Relaxed structures: P-6c2 BaTiSi3O9(0001) on Fm-3m PbS(110)

4 cells of BaTiSi3O9(0001) on 6 of PbS(110), with [10-10] along [001]; the film is strained by +3.5% and −4.9% in the plane and +0.8% along its normal. The learned potential PET-MAD placed the film on the substrate, for up to three pairs of terminations. DFT then relaxed up to 6 Å on each side of the interface, with the rest of the substrate held and the rest of the film rigid, and the same atoms of each slab alone.

The strained slab of P-6c2 BaTiSi3O9(0001) alone (16 Ba, 144 O, 48 Si and 16 Ti atoms), relaxed in r2SCAN+rVV10:
224
Lattice="0 11.8888 0 -12.6099 0 0 0 0 33.6" pbc="T T F"
O -8.806 11.201 7.117
O -2.501 11.201 7.117
O -11.426 7.047 7.189
O -5.123 7.045 7.189
O -7.726 1.868 7.38
O -1.421 1.867 7.38
Ba -9.055 9.011 8.054
Ba -2.75 9.012 8.056
Ti -8.475 0.581 8.289
Ti -2.17 0.581 8.289
Ba -11.975 2.498 8.415
Ba -5.67 2.498 8.415
Ti -11.856 6.678 8.752
Ti -5.552 6.677 8.752
O -12.562 4.978 9.317
O -6.257 4.978 9.318
O -6.927 0.371 9.437
O -0.622 0.371 9.437
O -9.559 1.906 9.469
O -3.254 1.907 9.469
O -6.452 8.174 9.474
O -0.147 8.174 9.475
O -9.286 10.953 9.623
O -2.981 10.953 9.624
O -10.27 6.6 9.668
O -3.965 6.6 9.668
Si -9.161 2.723 10.789
Si -2.856 2.723 10.789
O -7.578 3.267 10.76
O -1.273 3.267 10.76
O -10.057 4.135 10.819
O -3.752 4.136 10.819
Si -6.98 4.803 10.777
Si -0.675 4.803 10.777
O -8.143 5.912 10.835
O -1.838 5.912 10.835
Si -9.744 5.747 10.947
Si -3.439 5.747 10.946
Si -12.337 8.796 10.925
Si -6.033 8.796 10.924
O -10.775 9.277 10.916
O -4.47 9.277 10.915
Si -10.134 10.819 10.94
Si -3.83 10.819 10.941
Si -6.622 11.71 10.914
Si -0.317 11.71 10.914
O -11.327 0.008 11.041
O -5.022 0.009 11.041
O -6.957 10.115 11.142
O -0.652 10.115 11.142
O -12.4 4.994 12.098
O -6.095 4.994 12.098
O -6.33 7.791 12.141
O -0.025 7.791 12.142
O -7.175 0.685 12.15
O -0.87 0.685 12.15
O -9.498 1.951 12.168
O -3.193 1.951 12.168
O -10.174 6.469 12.315
O -3.869 6.469 12.314
O -9.338 10.922 12.323
O -3.033 10.922 12.324
Ti -8.68 0.524 13.319
Ti -2.375 0.524 13.319
Ba -11.831 2.579 13.317
Ba -5.526 2.579 13.317
Ti -11.832 6.468 13.319
Ti -5.528 6.468 13.319
Ba -8.679 8.524 13.317
Ba -2.374 8.524 13.317
O -10.233 0.571 14.439
O -3.928 0.571 14.439
O -7.868 1.937 14.447
O -1.563 1.937 14.447
O -11.167 5.013 14.42
O -4.862 5.013 14.42
O -7.081 6.515 14.439
O -0.776 6.515 14.439
O -11.021 7.881 14.447
O -4.716 7.881 14.447
O -8.015 10.957 14.42
O -1.71 10.957 14.42
O -12.305 0.012 15.785
O -6 0.012 15.785
Si -8.221 2.763 15.785
Si -1.916 2.763 15.785
O -9.771 3.317 15.783
O -3.466 3.317 15.783
O -7.274 4.126 15.786
O -0.969 4.126 15.786
Si -10.343 4.871 15.784
Si -4.038 4.871 15.784
Si -7.546 5.759 15.784
Si -1.241 5.759 15.784
O -9.153 5.957 15.785
O -2.848 5.957 15.785
Si -11.373 8.707 15.785
Si -5.069 8.707 15.785
O -6.619 9.261 15.783
O -0.314 9.261 15.783
O -10.426 10.071 15.786
O -4.121 10.071 15.786
Si -7.191 10.816 15.784
Si -0.886 10.816 15.784
Si -10.698 11.703 15.784
Si -4.393 11.703 15.784
O -10.232 0.571 17.129
O -3.927 0.571 17.129
O -7.869 1.939 17.125
O -1.564 1.939 17.125
O -11.165 5.012 17.149
O -4.86 5.012 17.149
O -7.079 6.516 17.129
O -0.774 6.516 17.129
O -11.021 7.883 17.125
O -4.716 7.883 17.125
O -8.013 10.957 17.149
O -1.708 10.957 17.149
Ti -8.678 0.524 18.25
Ti -2.373 0.524 18.25
Ba -11.832 2.582 18.253
Ba -5.527 2.582 18.253
Ti -11.831 6.468 18.25
Ti -5.526 6.468 18.25
Ba -8.68 8.526 18.253
Ba -2.374 8.526 18.253
O -7.129 0.571 19.374
O -0.824 0.571 19.374
O -9.489 1.941 19.376
O -3.184 1.941 19.376
O -12.498 5.013 19.35
O -6.193 5.013 19.35
O -10.281 6.516 19.374
O -3.976 6.516 19.374
O -6.337 7.885 19.376
O -0.032 7.885 19.376
O -9.346 10.958 19.35
O -3.041 10.958 19.35
O -11.359 0.011 20.714
O -5.054 0.011 20.714
Si -9.136 2.764 20.715
Si -2.832 2.764 20.715
O -7.586 3.317 20.716
O -1.281 3.317 20.716
O -10.086 4.126 20.716
O -3.781 4.126 20.716
Si -7.015 4.872 20.715
Si -0.71 4.872 20.715
Si -9.813 5.759 20.718
Si -3.509 5.759 20.718
O -8.206 5.955 20.714
O -1.901 5.955 20.714
Si -12.289 8.709 20.715
Si -5.984 8.709 20.715
O -10.738 9.261 20.716
O -4.433 9.261 20.716
O -6.934 10.07 20.716
O -0.629 10.07 20.716
Si -10.167 10.816 20.715
Si -3.862 10.816 20.715
Si -6.661 11.704 20.718
Si -0.356 11.704 20.718
O -9.609 1.898 21.991
O -3.304 1.898 21.991
O -10.341 6.605 21.971
O -4.036 6.605 21.971
O -6.423 7.87 22.024
O -0.118 7.87 22.024
O -9.269 10.912 22.047
O -2.964 10.912 22.047
O -7.146 0.589 22.071
O -0.841 0.589 22.071
O -12.452 5.011 22.083
O -6.147 5.011 22.083
Ti -8.782 0.598 23.032
Ti -2.477 0.598 23.032
Ti -11.857 6.55 23.192
Ti -5.552 6.55 23.192
Ba -8.721 8.328 23.226
Ba -2.416 8.328 23.226
Ba -11.991 2.754 23.542
Ba -5.686 2.754 23.542
O -10.412 0.337 24.077
O -4.107 0.337 24.077
O -11.219 8.44 24.076
O -4.914 8.44 24.076
O -8.287 2.015 24.206
O -1.982 2.015 24.206
O -10.605 5.83 24.316
O -4.3 5.83 24.316
O -7.008 6.037 24.413
O -0.703 6.037 24.413
O -7.793 11.107 24.497
O -1.488 11.107 24.497
Si -6.652 10.886 25.507
Si -0.347 10.886 25.507
Si -8.906 2.673 25.571
Si -2.601 2.673 25.571
O -10.163 3.69 25.615
O -3.858 3.69 25.615
Si -11.071 8.771 25.65
Si -4.766 8.771 25.65
Si -10.346 11.869 25.642
Si -4.041 11.869 25.642
Si -7.251 5.222 25.845
Si -0.946 5.222 25.845
O -7.518 3.555 25.928
O -1.213 3.555 25.928
Si -10.437 5.678 25.938
Si -4.132 5.678 25.938
O -10.166 10.22 25.874
O -3.862 10.22 25.874
O -11.991 0.16 26.023
O -5.686 0.16 26.023
O -12.603 9.423 26.063
O -6.298 9.423 26.063
O -9.451 1.167 26.339
O -3.146 1.167 26.339
O -8.757 5.765 26.385
O -2.452 5.765 26.385
O -10.562 7.458 26.4
O -4.257 7.458 26.4
O -12.027 5.345 26.495
O -5.721 5.345 26.495
